Relaxed structures: P42/nmc Nb4O5(100) on F-43m ZnS(110)

2 cells of Nb4O5(100) on 3 of ZnS(110), with [010] along [1-1-2]; the film is strained by −1.0% and −3.1% in the plane and +2.1% along its normal. The learned potential PET-MAD placed the film on the substrate, for up to three pairs of terminations. DFT then relaxed up to 6 Å on each side of the interface, with the rest of the substrate held and the rest of the film rigid, and the same atoms of each slab alone.

The interface (32 Nb, 40 O, 30 S and 30 Zn atoms), relaxed in r2SCAN+rVV10:
132
Lattice="3.7975 5.3705 0 -7.595 5.3705 0 0 0 44.8" pbc="T T F"
S -3.799 4.121 6.788
S -0.002 4.121 6.788
S -3.799 9.491 6.788
Zn -1.902 3.067 7.353
Zn 1.896 3.067 7.353
Zn -1.902 8.438 7.353
Zn -3.796 5.366 8.728
Zn 0.002 5.366 8.728
Zn -3.796 10.737 8.728
S -1.898 1.343 8.83
S -5.695 6.714 8.83
S -1.898 6.714 8.83
Zn -1.898 2.696 10.736
Zn 1.9 2.696 10.736
S -3.796 4.047 10.687
S 0.001 4.047 10.687
Zn -1.898 8.066 10.736
S -3.796 9.418 10.687
Zn 0 0 12.607
S -1.899 1.343 12.607
Zn -3.798 5.37 12.607
Zn 0 5.37 12.607
S -5.696 6.713 12.607
S -1.899 6.713 12.607
Zn -1.899 2.685 14.505
Zn 1.899 2.685 14.505
S -3.797 4.028 14.505
S 0 4.028 14.505
Zn -1.899 8.056 14.505
S -3.798 9.398 14.505
Zn 0 0 16.404
S -1.899 1.343 16.404
Zn -3.798 5.37 16.404
Zn 0 5.37 16.404
S -5.696 6.713 16.404
S -1.899 6.713 16.404
Zn -1.899 2.685 18.303
Zn 1.899 2.685 18.303
S -3.797 4.028 18.303
S 0 4.028 18.303
Zn -1.899 8.056 18.303
S -3.798 9.398 18.303
S 1.876 6.643 20.133
Zn -3.783 5.372 20.246
Zn -0.031 5.363 20.157
S -1.889 6.734 20.172
S -5.683 6.718 20.282
Zn -3.784 10.727 20.254
S -0.013 3.865 21.912
Zn -1.85 8.313 21.861
Zn -1.993 2.627 21.95
S -3.831 9.451 22.203
S -3.711 4.147 22.254
Zn -5.629 7.94 22.32
Zn -0.9 5.089 23.55
S -1.914 7.028 23.749
S 1.997 6.6 23.952
S -5.94 6.895 24.424
Zn -3.495 10.261 24.459
Zn -3.627 2.614 24.668
O -0.138 4.212 25.05
Nb -4.723 5.127 25.869
Nb -0.659 2.42 25.974
Nb 1.273 5.259 26.015
Nb -2.327 8.02 25.99
O -2.953 6.036 26.158
Nb -3.551 2.521 27.292
Nb -3.565 10.487 27.26
O -1.684 3.505 27.365
O -0.059 5.8 27.439
O -5.535 6.151 27.381
O -3.869 8.419 27.376
O -0.097 1.733 27.839
O -3.907 4.447 27.843
Nb 1.748 2.77 27.933
O 2.099 4.856 27.899
Nb -2.036 5.447 27.943
O -1.688 7.55 27.948
Nb -0.912 2.973 29.313
Nb 0.646 5.184 29.344
Nb -4.723 5.646 29.323
O 0.933 7.357 29.275
Nb -3.169 7.873 29.339
O -2.906 10.055 29.261
Nb 1.741 2.733 30.676
Nb -2.06 5.422 30.69
O -0.12 1.738 30.756
O -3.92 4.417 30.758
O 2.067 4.818 30.772
O -1.731 7.512 30.765
O -1.72 3.479 31.26
O -0.111 5.754 31.261
O -5.518 6.165 31.26
Nb 0.212 7.849 31.328
O -3.908 8.439 31.261
Nb -3.585 10.534 31.328
Nb -0.906 2.242 32.703
O 1.012 3.253 32.703
Nb -4.703 4.928 32.703
Nb 1.329 5.392 32.703
O -2.785 5.939 32.703
Nb -2.468 8.078 32.703
Nb 0.199 7.856 34.012
Nb -3.599 10.541 34.012
O -1.72 3.461 34.156
O -0.094 5.757 34.154
O -5.517 6.146 34.156
O -3.891 8.442 34.154
O -0.11 1.745 34.64
O -3.907 4.43 34.64
O 2.059 4.812 34.64
O -1.738 7.497 34.64
Nb 1.761 2.724 34.735
Nb -2.036 5.409 34.735
O 0.942 7.328 36.023
O -2.856 10.014 36.023
Nb -0.898 2.961 36.124
Nb 0.651 5.151 36.124
Nb -4.696 5.646 36.124
Nb -3.146 7.836 36.124
Nb 1.781 2.709 37.389
Nb -2.016 5.394 37.389
O -0.138 1.696 37.477
O -3.935 4.382 37.477
O 2.096 4.861 37.478
O -1.701 7.546 37.478
Nb 0.247 7.82 37.729
Nb -3.55 10.506 37.729
O -1.836 3.401 38.049
O -5.634 6.086 38.049
O -0.078 5.888 38.05
O -3.876 8.573 38.05

The strained slab of P42/nmc Nb4O5(100) alone (32 Nb and 40 O atoms), relaxed in r2SCAN+rVV10:
72
Lattice="3.7975 5.3705 0 -7.595 5.3705 0 0 0 26.88" pbc="T T F"
O 0.284 3.742 6.806
O -3.513 6.428 6.806
Nb -0.553 2.42 7.959
Nb 1.248 4.968 7.961
Nb -4.349 5.107 7.959
Nb -2.548 7.655 7.96
Nb 0.232 7.812 9.09
Nb -3.566 10.496 9.09
O -1.685 3.398 9.295
O -0.046 5.718 9.292
O -5.483 6.083 9.294
O -3.843 8.403 9.293
O -0.08 1.657 9.824
O -3.877 4.342 9.825
O 2.131 4.783 9.824
O -1.667 7.468 9.824
Nb 1.759 2.701 9.859
Nb -2.038 5.386 9.859
O 0.935 7.312 11.15
O -2.862 9.997 11.15
Nb -0.92 2.925 11.236
Nb 0.657 5.153 11.236
Nb -4.717 5.609 11.236
Nb -3.141 7.838 11.236
Nb 1.757 2.703 12.585
Nb -2.04 5.389 12.585
O -0.095 1.699 12.657
O -3.892 4.384 12.657
O 2.088 4.783 12.657
O -1.71 7.468 12.657
O -1.701 3.442 13.155
O -0.092 5.716 13.156
O -5.499 6.127 13.155
Nb 0.231 7.812 13.223
O -3.889 8.402 13.156
Nb -3.566 10.497 13.223
Nb -0.887 2.205 14.597
O 1.031 3.216 14.597
Nb -4.684 4.89 14.597
Nb 1.348 5.355 14.597
O -2.767 5.901 14.597
Nb -2.449 8.04 14.597
Nb 0.218 7.819 15.907
Nb -3.58 10.504 15.907
O -0.075 5.719 16.049
O -3.872 8.405 16.049
O -1.701 3.424 16.051
O -5.498 6.109 16.051
O -0.091 1.708 16.535
O -3.888 4.393 16.535
O 2.078 4.775 16.535
O -1.719 7.46 16.535
Nb 1.78 2.686 16.63
Nb -2.017 5.372 16.63
O 0.961 7.291 17.918
O -2.837 9.976 17.918
Nb -0.879 2.924 18.019
Nb 0.67 5.114 18.019
Nb -4.677 5.609 18.019
Nb -3.127 7.799 18.019
Nb 1.8 2.671 19.284
Nb -1.997 5.357 19.284
O -0.119 1.659 19.372
O -3.916 4.344 19.372
O 2.115 4.823 19.373
O -1.683 7.508 19.373
Nb 0.266 7.783 19.624
Nb -3.531 10.468 19.624
O -1.817 3.364 19.944
O -0.06 5.851 19.945
O -5.615 6.049 19.944
O -3.857 8.536 19.945

The interface (32 Nb, 40 O, 30 S and 30 Zn atoms), relaxed in r2SCAN+rVV10:
132
Lattice="3.7975 5.3705 0 -7.595 5.3705 0 0 0 46.08" pbc="T T F"
S -3.799 4.121 6.874
S -0.002 4.121 6.874
S -3.799 9.491 6.874
Zn -1.902 3.067 7.439
Zn 1.896 3.067 7.439
Zn -1.902 8.438 7.439
Zn -3.796 5.366 8.814
Zn 0.002 5.366 8.814
Zn -3.796 10.737 8.814
S -1.898 1.343 8.915
S -5.695 6.714 8.915
S -1.898 6.714 8.915
Zn -1.898 2.696 10.822
Zn 1.9 2.696 10.822
S -3.796 4.047 10.772
S 0.001 4.047 10.772
Zn -1.898 8.066 10.822
S -3.796 9.418 10.772
Zn 0 0 12.692
S -1.899 1.343 12.692
Zn -3.798 5.37 12.692
Zn 0 5.37 12.692
S -5.696 6.713 12.692
S -1.899 6.713 12.692
Zn -1.899 2.685 14.591
Zn 1.899 2.685 14.591
S -3.797 4.028 14.591
S 0 4.028 14.591
Zn -1.899 8.056 14.591
S -3.798 9.398 14.591
Zn 0 0 16.49
S -1.899 1.343 16.49
Zn -3.798 5.37 16.49
Zn 0 5.37 16.49
S -5.696 6.713 16.49
S -1.899 6.713 16.49
Zn -1.899 2.685 18.389
Zn 1.899 2.685 18.389
S -3.797 4.028 18.389
S 0 4.028 18.389
Zn -1.899 8.056 18.389
S -3.798 9.398 18.389
Zn -0.007 5.416 20.236
S -1.89 1.363 20.3
Zn -3.816 5.332 20.312
Zn -7.579 5.373 20.319
S -5.669 6.714 20.258
S -1.941 6.71 20.301
S 0.08 3.958 22.058
Zn -5.54 8.116 22.082
Zn -1.928 2.762 22.181
S -3.912 3.964 22.206
Zn -2.001 8.016 22.254
S -3.752 9.56 22.344
Zn 0.23 5.595 23.579
S -1.916 6.287 23.873
S -5.524 6.905 24.021
Zn -0.032 0.473 24.161
S -1.991 1.655 24.182
Zn -3.984 5.185 24.18
O -3.483 4.601 26.01
O 2.417 4.748 26.149
O 0.309 1.862 26.291
Nb -1.659 5.61 26.343
O -1.321 7.624 26.313
Nb -5.463 8.157 26.391
Nb -3.165 2.602 26.743
O 0.232 5.853 26.743
O -1.311 3.732 26.766
O -3.58 8.458 26.838
Nb -7.015 5.218 26.871
O -5.146 6.297 26.908
Nb -0.578 2.347 28.098
O 1.437 3.309 28.138
Nb -4.316 5.012 28.142
Nb 1.677 5.511 28.08
O -2.337 5.996 28.102
Nb -2.036 8.22 28.154
Nb -3.176 2.575 29.485
Nb -7.018 5.244 29.483
O -1.325 3.573 29.598
O 0.292 5.862 29.579
O -5.143 6.226 29.603
O -3.515 8.525 29.601
O 0.261 1.834 30.055
O -3.503 4.519 30.083
O 2.432 4.901 30.054
O -1.328 7.602 30.086
Nb -1.638 5.508 30.198
Nb -5.451 8.178 30.185
O -2.454 2.043 31.523
Nb -0.543 3.055 31.523
O -6.252 4.728 31.523
Nb 1.03 5.268 31.523
Nb -4.34 5.74 31.523
Nb -2.768 7.954 31.523
Nb -1.656 5.507 32.895
Nb -5.454 8.192 32.895
O 0.28 1.818 32.965
O -3.518 4.503 32.965
O 2.47 4.911 32.965
O -1.327 7.596 32.965
Nb -3.172 2.552 33.52
O -1.314 3.559 33.46
Nb -6.969 5.237 33.52
O 0.294 5.833 33.457
O -5.112 6.244 33.46
O -3.503 8.518 33.457
Nb -0.497 2.33 34.886
Nb -4.294 5.015 34.886
Nb 1.726 5.471 34.884
Nb -2.071 8.157 34.884
O 1.484 3.284 34.995
O -2.314 5.97 34.995
Nb -3.155 2.538 36.23
Nb -6.952 5.223 36.23
O -1.343 3.63 36.267
O 0.219 5.836 36.267
O -5.14 6.315 36.267
O -3.579 8.521 36.267
O 0.257 1.817 36.861
O -3.54 4.502 36.861
O 2.457 4.934 36.861
O -1.34 7.62 36.861
Nb -1.713 5.547 37.014
Nb -5.51 8.232 37.014
Nb -0.819 2.897 38.135
Nb -4.617 5.582 38.135
Nb 1.07 5.563 38.138
Nb -2.728 8.248 38.138
O -1.667 1.473 39.182
O -5.464 4.158 39.182

The strained slab of P42/nmc Nb4O5(100) alone (32 Nb and 40 O atoms), relaxed in r2SCAN+rVV10:
72
Lattice="3.7975 5.3705 0 -7.595 5.3705 0 0 0 26.88" pbc="T T F"
O 0.363 1.956 6.884
O -3.435 4.641 6.884
O 2.378 4.807 6.884
O -1.42 7.493 6.884
Nb -1.744 5.584 7.249
Nb -5.542 8.27 7.249
Nb -3.247 2.619 7.566
O -1.354 3.665 7.559
Nb -7.044 5.304 7.566
O 0.196 5.856 7.558
O -5.152 6.35 7.559
O -3.601 8.541 7.558
Nb -0.581 2.356 8.857
O 1.424 3.344 8.95
Nb -4.378 5.041 8.857
Nb 1.687 5.563 8.857
O -2.374 6.029 8.95
Nb -2.11 8.249 8.857
Nb -3.228 2.606 10.234
Nb -7.026 5.291 10.234
O -1.358 3.576 10.348
O 0.279 5.889 10.349
O -5.155 6.261 10.348
O -3.518 8.575 10.349
O 0.258 1.864 10.828
O -3.539 4.55 10.828
O 2.432 4.936 10.826
O -1.366 7.621 10.826
Nb -1.65 5.518 10.973
Nb -5.448 8.203 10.973
O -2.467 2.069 12.285
Nb -0.556 3.081 12.285
O -6.265 4.754 12.285
Nb 1.016 5.294 12.285
Nb -4.354 5.766 12.285
Nb -2.781 7.98 12.285
O 0.267 1.844 13.728
O -3.531 4.529 13.728
O 2.457 4.937 13.727
Nb -1.669 5.533 13.657
O -1.341 7.622 13.727
Nb -5.467 8.218 13.657
O -1.327 3.585 14.222
O 0.281 5.859 14.22
O -5.125 6.27 14.222
O -3.516 8.544 14.22
Nb -3.185 2.578 14.282
Nb -6.983 5.263 14.282
Nb -0.51 2.356 15.649
Nb -4.308 5.041 15.649
Nb 1.713 5.497 15.646
Nb -2.085 8.183 15.646
O 1.471 3.31 15.757
O -2.327 5.996 15.757
Nb -3.168 2.564 16.992
O -1.356 3.656 17.029
Nb -6.965 5.249 16.992
O 0.206 5.862 17.029
O -5.154 6.341 17.029
O -3.592 8.547 17.029
O 0.244 1.843 17.624
O -3.553 4.528 17.624
O 2.444 4.96 17.623
O -1.353 7.646 17.623
Nb -1.726 5.573 17.777
Nb -5.523 8.258 17.777
Nb -0.833 2.923 18.898
Nb -4.63 5.608 18.898
Nb 1.057 5.589 18.901
Nb -2.741 8.274 18.901
O -1.68 1.499 19.944
O -5.478 4.184 19.944

The interface (32 Nb, 40 O, 30 S and 30 Zn atoms), relaxed in r2SCAN+rVV10:
132
Lattice="3.7975 5.3705 0 -7.595 5.3705 0 0 0 46.08" pbc="T T F"
S -3.799 4.121 6.803
S -0.002 4.121 6.803
S -3.799 9.491 6.803
Zn -1.902 3.067 7.368
Zn 1.896 3.067 7.368
Zn -1.902 8.438 7.368
Zn -3.796 5.366 8.743
Zn 0.002 5.366 8.743
Zn -3.796 10.737 8.743
S -1.898 1.343 8.844
S -5.695 6.714 8.844
S -1.898 6.714 8.844
S -3.796 4.047 10.701
S 0.001 4.047 10.701
S -3.796 9.418 10.701
Zn -1.898 2.696 10.751
Zn 1.9 2.696 10.751
Zn -1.898 8.066 10.751
Zn 0 0 12.621
S -1.899 1.343 12.621
Zn -3.798 5.37 12.621
Zn 0 5.37 12.621
S -5.696 6.713 12.621
S -1.899 6.713 12.621
Zn -1.899 2.685 14.52
Zn 1.899 2.685 14.52
S -3.797 4.028 14.52
S 0 4.028 14.52
Zn -1.899 8.056 14.52
S -3.798 9.398 14.52
Zn 0 0 16.419
S -1.899 1.343 16.419
Zn -3.798 5.37 16.419
Zn 0 5.37 16.419
S -5.696 6.713 16.419
S -1.899 6.713 16.419
Zn -1.899 2.685 18.318
Zn 1.899 2.685 18.318
S -3.797 4.028 18.318
S 0 4.028 18.318
Zn -1.899 8.056 18.318
S -3.798 9.398 18.318
S -1.873 1.337 20.22
Zn -3.802 5.395 20.186
Zn 0.028 5.373 20.192
S -5.69 6.71 20.233
S -1.89 6.698 20.168
Zn -3.784 10.679 20.308
S 0.124 3.904 22.039
S -3.847 4.004 22.047
Zn -1.998 8.154 21.986
Zn -1.904 2.74 22.066
Zn -5.491 8.013 22.148
S -3.78 9.527 22.32
Zn 0.26 5.58 23.506
S -1.838 6.468 23.588
Zn -3.791 5.218 23.97
S -2.115 1.785 24.143
S -5.466 6.784 24.199
Zn -0.071 0.977 24.73
O -3.231 5.209 25.912
O 0.358 2.545 26.028
Nb 2.241 3.306 26.11
O 2.779 5.18 26.069
Nb -1.517 6.281 26.056
O -1.232 8.198 26.078
Nb 1.403 5.876 27.406
Nb -4.052 6.158 27.424
Nb -0.304 3.578 27.48
Nb -2.439 8.555 27.503
O -2.07 2.496 27.563
O -5.861 5.177 27.559
Nb -1.377 6.052 28.837
Nb -5.189 8.66 28.794
O 0.511 2.386 28.919
O -3.258 5.068 28.929
O 2.688 5.4 28.88
O -1.094 8.137 28.944
O 0.558 6.398 29.402
O -4.893 6.757 29.44
Nb -2.917 3.1 29.479
O -1.075 4.123 29.463
Nb -6.744 5.778 29.476
O -3.281 9.071 29.469
Nb -0.261 2.87 30.867
O 1.652 3.875 30.854
Nb -4.064 5.556 30.866
Nb 1.956 6.006 30.851
O -2.133 6.557 30.855
Nb -1.836 8.712 30.873
Nb -2.942 3.096 32.234
Nb -6.74 5.781 32.234
O -1.08 4.101 32.303
O 0.529 6.375 32.303
O -4.878 6.786 32.303
O -3.268 9.06 32.303
O 0.511 2.358 32.811
O -3.287 5.043 32.811
O 2.7 5.453 32.809
O -1.097 8.138 32.809
Nb -1.419 6.046 32.878
Nb -5.216 8.731 32.878
O -2.21 2.579 34.245
Nb -0.305 3.591 34.243
O -6.007 5.264 34.245
Nb 1.269 5.816 34.243
Nb -4.103 6.276 34.243
Nb -2.528 8.501 34.243
Nb 2.351 3.381 35.63
Nb -1.446 6.066 35.63
O 0.526 2.353 35.653
O -3.272 5.038 35.653
O 2.712 5.445 35.654
O -1.085 8.13 35.654
O -1.074 4.089 36.2
O 0.541 6.381 36.198
O -4.871 6.774 36.2
O -3.256 9.066 36.198
Nb -2.956 3.111 36.264
Nb -6.754 5.796 36.264
O 1.515 3.97 37.629
Nb 1.87 5.973 37.646
O -2.283 6.656 37.629
Nb -1.927 8.658 37.646
Nb -0.261 2.959 37.653
Nb -4.058 5.644 37.653
Nb -2.781 2.982 38.955
Nb -6.579 5.668 38.955
O 0.851 6.487 39.248
O -2.947 9.173 39.248
O -1.073 3.734 39.273
O -4.871 6.42 39.273

The strained slab of P42/nmc Nb4O5(100) alone (32 Nb and 40 O atoms), relaxed in r2SCAN+rVV10:
72
Lattice="3.7975 5.3705 0 -7.595 5.3705 0 0 0 26.88" pbc="T T F"
O 0.579 2.534 6.804
O -3.218 5.22 6.804
O 2.527 5.291 6.802
O -1.271 7.976 6.802
Nb 2.275 3.403 7.013
Nb -1.522 6.088 7.013
Nb -0.222 3.393 8.347
Nb 1.453 5.761 8.346
Nb -4.02 6.078 8.347
Nb -2.345 8.446 8.346
O -1.999 2.398 8.411
O -5.797 5.083 8.411
Nb -1.318 5.945 9.686
Nb -5.116 8.631 9.686
O 0.597 2.287 9.814
O -3.201 4.972 9.813
O 2.769 5.36 9.813
O -1.028 8.045 9.813
O -1.021 4.015 10.337
O 0.601 6.309 10.337
O -4.819 6.7 10.337
O -3.197 8.994 10.337
Nb -2.857 3.005 10.376
Nb -6.655 5.691 10.376
O 1.726 3.793 11.742
O -2.072 6.478 11.742
Nb -0.196 2.794 11.755
Nb -3.993 5.48 11.755
Nb 2.027 5.937 11.755
Nb -1.771 8.622 11.754
Nb -2.874 3.019 13.125
Nb -6.672 5.704 13.125
O -1.012 4.023 13.194
O 0.597 6.298 13.194
O -4.81 6.709 13.194
O -3.201 8.983 13.194
O 0.578 2.28 13.701
O -3.219 4.966 13.701
O 2.768 5.375 13.7
O -1.029 8.061 13.7
Nb -1.351 5.969 13.768
Nb -5.149 8.654 13.768
O -2.142 2.502 15.136
Nb -0.237 3.514 15.134
O -5.939 5.187 15.136
Nb 1.337 5.738 15.133
Nb -4.035 6.199 15.134
Nb -2.461 8.424 15.133
O 0.593 2.276 16.544
O -3.204 4.961 16.544
O 2.78 5.368 16.544
Nb -1.378 5.989 16.52
O -1.018 8.053 16.544
Nb -5.176 8.674 16.52
O -1.006 4.011 17.091
O 0.609 6.303 17.089
O -4.803 6.697 17.091
O -3.188 8.989 17.089
Nb -2.889 3.033 17.155
Nb -6.686 5.718 17.155
Nb -0.193 2.881 18.544
O 1.583 3.893 18.52
Nb -3.99 5.567 18.544
Nb 1.938 5.896 18.537
O -2.215 6.578 18.52
Nb -1.859 8.581 18.537
Nb -2.713 2.905 19.846
Nb -6.511 5.59 19.846
O 0.918 6.41 20.138
O -2.879 9.095 20.138
O -1.006 3.657 20.164
O -4.803 6.342 20.164
